Hexagonal TiPdIn from first principles

This crystal was derived from TiPdAl (P63/mmc; itself a constructed crystal) by replacing Al by In.

We optimised the atoms and lattice with plane-wave r2SCAN in our DFT code, keeping the symmetry. For comparison we relaxed it with the hybrid HSE06 (our DFT code).

Computing times, on virtual CPUs of a shared AMD EPYC server
Method | k-points | One run
r2SCAN (our DFT code) | 10×10×7 | 34 s on 1 CPU
r2SCAN (VASP) | 10×10×7 | not given
SCAN+rVV10 (VASP) | 10×10×7 | not given
LAK (VASP) | 10×10×7 | not given
HSE06 (our DFT code) | 8×8×6 | 49 s on 6 CPUs
HSE12 (our DFT code) | 8×8×6 | 58 s on 6 CPUs
One run is the wall time to compute the 6-atom cell from scratch, at fixed geometry with those k-points, plus any analysis of its bands, orbitals and charges, which differs between methods.

The plasma energy is the unscreened one, from the bands' slopes on the Fermi surface, which was sampled on a fine grid of its own, and not on the k-mesh. It is not the plasmon's energy, which is shifted by transitions between bands. Among metals that have been measured, Drude fits to optical data mostly come within 10% of such values for simple and noble metals. They are up to about 40% lower for transition metals and their compounds, and lower still for strongly correlated ones. The mean over directions is a root mean square, and can be far from the value in any one direction: here the values in the basal plane and along c differ by a factor of up to 2.4. The product ρλ of resistivity and mean free path follows from the Fermi surface alone, which was sampled on a fine grid of its own, and not on the k-mesh. It assumes one mean free path λ for all electrons, and gives neither ρ nor λ by itself. The smaller it is, the less resistivity a thin film's or wire's surfaces add. As a guide to real films it is rough: among metals that have been measured, fits to resistivity against thickness match it for some, and are larger for most, at times tenfold. The mean over directions is a harmonic one, and can be far from the value in any one direction: here the values in the basal plane and along c differ by a factor of up to 5.0. HSE06 tends to make a metal's bands too wide and its moments too large, so a GGA is often nearer to measurement.

Formation energy (eV/atom): r2SCAN gives −0.499, HSE06 gives −0.551
Volume per atom (Å³): r2SCAN gives 17.24, HSE06 gives 17.18
Drude plasma energy (mean over directions), in eV: r2SCAN gives 4.55
Resistivity times mean free path, ρλ (mean over directions), in 10⁻¹⁶ Ω m²: r2SCAN gives 11.1

It has no band gap in r2SCAN. It has none in HSE06 or HSE12 either.

At 0 K, HSE06 finds no imaginary vibration at the zone centre, though the machine-learned potential MACE-MPA-0 finds a vibration that is very soft or unstable.

The crystal is hexagonal, P63/mmc (No. 194), with a = 4.642 Å, c = 5.543 Å. Its sites are In 2d (2/3, 1/3, 1/4); Ti 2a (0, 0, 0); Pd 2c (1/3, 2/3, 1/4).